Relaxed structures from a DFT study of Ti on Si's site next to interstitial H in Si3N4 (P63/m)

They can include metastable forms, forms that only their symmetry keeps from distorting, and reference structures, such as a clean host or a free molecule. Many lattices were held, and may come from another functional. Learned potentials proposed many of the starting structures, and made any amorphous part.

A supercell with the defect (1 H, 96 N, 71 Si and 1 Ti atoms, charge -2, net moment 1 μB), relaxed in HSE06:
169
Lattice="0 -13.173 0 11.4082 -6.5865 0 -3.8027 6.5865 11.6245" pbc="T T T"
Si 11.167 -17.033 0.726
N 8.63 -15.358 0.718
Si 5.465 -14.72 0.723
Si 10.005 -14.299 0.715
Ti 2.64 -14.107 0.728
N 5.204 -12.986 0.727
H 3.017 -12.367 0.731
N 8.991 -11.186 0.722
N 1.325 -11.088 0.727
Si 7.404 -10.495 0.726
N 7.622 -8.781 0.732
N -0.024 -8.732 0.722
N 4.828 -8.729 0.734
Si 1.583 -8.094 0.728
Si 9.226 -8.112 0.727
Si 6.246 -7.74 0.738
N 1.398 -6.37 0.726
N 9.036 -6.382 0.725
N 5.185 -4.717 0.729
Si 3.622 -3.946 0.726
N 3.982 -2.314 0.722
N 0.999 -2.202 0.728
Si 2.232 -11.666 2.124
N 10.371 -17.553 2.187
Si 7.835 -15.862 2.179
N 6.279 -15.122 2.199
N 9.96 -13.362 2.167
Si 5.173 -12.004 2.182
Si 9.823 -11.633 2.181
N 6.599 -11.003 2.176
N 3.831 -10.932 2.212
Si 4.017 -9.238 2.184
N 10.038 -8.564 2.193
N 2.436 -8.521 2.177
N 6.231 -6.804 2.199
Si 1.379 -5.426 2.182
Si 9 -5.433 2.18
Si 6.022 -5.086 2.182
N 0.001 -4.396 2.202
N 2.799 -4.436 2.181
N 7.61 -4.402 2.175
Si 0.245 -2.663 2.163
N 2.219 -13.292 2.488
N 8.634 -15.363 3.629
Si 5.383 -14.688 3.627
Si 10.016 -14.32 3.607
N 5.225 -12.961 3.634
N 8.98 -11.194 3.635
N 1.403 -11.09 3.643
Si -0.192 -10.481 3.631
Si 7.395 -10.5 3.634
N -0.012 -8.758 3.618
N 7.611 -8.786 3.648
N 4.823 -8.74 3.642
Si 1.588 -8.108 3.63
Si 9.208 -8.114 3.636
Si 6.236 -7.745 3.646
N 1.403 -6.381 3.636
N 9.024 -6.385 3.634
N 5.177 -4.617 3.628
Si 3.585 -3.9 3.628
N 1.018 -2.249 3.679
N 3.791 -2.186 3.661
Si 2.365 -1.158 3.728
Si 5.178 -12.017 5.085
Si 2.197 -11.649 5.067
N 3.802 -10.979 5.097
N 6.583 -10.993 5.087
Si 4.008 -9.265 5.081
N 2.433 -8.541 5.086
N -1.437 -6.792 5.051
N 6.2 -6.789 5.093
Si 1.377 -5.438 5.088
Si 8.993 -5.43 5.081
Si -1.604 -5.07 5.092
Si 6.01 -5.065 5.08
N -0.012 -4.414 5.116
N 2.783 -4.419 5.086
N 7.602 -4.398 5.07
Si 0.203 -2.702 5.109
Si 7.809 -2.682 5.07
N -1.376 -1.977 5.099
N 6.224 -1.974 5.081
N -1.016 2.176 5.082
N 2.367 -0.204 5.18
N 8.617 -15.371 6.516
N 5.221 -12.968 6.54
N 1.379 -11.19 6.548
N 8.975 -11.192 6.537
Si -0.208 -10.5 6.536
Si 7.395 -10.496 6.541
N -0.007 -8.782 6.512
N 4.819 -8.763 6.534
N 7.602 -8.777 6.546
Si 1.587 -8.109 6.536
Si 9.198 -8.107 6.545
Si -1.397 -7.748 6.488
Si 6.219 -7.742 6.54
N 1.412 -6.385 6.542
N 9.017 -6.382 6.533
N 5.168 -4.616 6.531
Si 3.582 -3.911 6.538
Si 5.388 -1.523 6.535
N 1.015 -2.198 6.566
N 3.794 -2.197 6.557
Si 2.407 -1.158 6.588
N -1.438 -6.794 7.896
Si 5.191 -12.016 7.992
N 3.805 -10.98 7.994
N 6.585 -10.988 7.993
Si 4.011 -9.264 7.986
N 2.427 -8.557 7.988
N 6.175 -6.79 7.986
Si 1.37 -5.434 7.995
Si -1.611 -5.067 8.015
Si 6.005 -5.068 7.982
N -0.007 -4.398 7.998
N 2.779 -4.415 7.992
N 7.595 -4.412 7.958
Si 0.203 -2.686 8.013
Si 7.807 -2.699 7.973
N -1.372 -1.955 7.997
N 6.226 -1.98 7.98
N 2.396 -0.201 8.025
Si -2.421 1.152 7.989
Si 2.209 1.524 7.996
N -1.015 2.167 7.989
Si -1.433 -7.746 9.35
Si 7.411 -10.479 9.445
N -0.009 -8.773 9.409
N 4.833 -8.771 9.429
N 7.594 -8.755 9.448
Si 1.583 -8.104 9.444
Si 6.216 -7.73 9.441
N 1.422 -6.377 9.446
N 5.176 -4.61 9.434
N -2.405 -4.508 9.439
Si 3.59 -3.916 9.444
N 3.807 -2.202 9.444
Si 5.403 -1.528 9.443
N -2.401 0.207 9.44
N 5.224 0.201 9.441
Si -0.213 2.685 9.448
N -2.784 4.34 9.402
N 1.019 -2.158 9.452
Si -2.214 -1.519 9.45
Si 2.431 -1.16 9.46
N 1.379 1.974 9.453
N -1.571 -6.705 10.591
Si 5.198 -12.019 10.895
N 3.809 -10.987 10.893
N 6.567 -10.964 10.889
Si 4.034 -9.274 10.881
N 2.479 -8.534 10.871
N 6.159 -6.775 10.886
Si 1.369 -5.419 10.897
Si 6.021 -5.046 10.889
N 2.796 -4.419 10.902
N 7.607 -4.395 10.873
N 0.027 -4.346 10.876
Si 0.213 -2.652 10.907
N 6.235 -1.977 10.886
N -1.368 -1.935 10.904
N 2.429 -0.217 10.903
Si -2.423 1.162 10.895
Si 2.221 1.501 10.899
N -1.002 2.15 10.894
Si -3.557 3.924 10.917
Si -1.571 -5.08 10.956
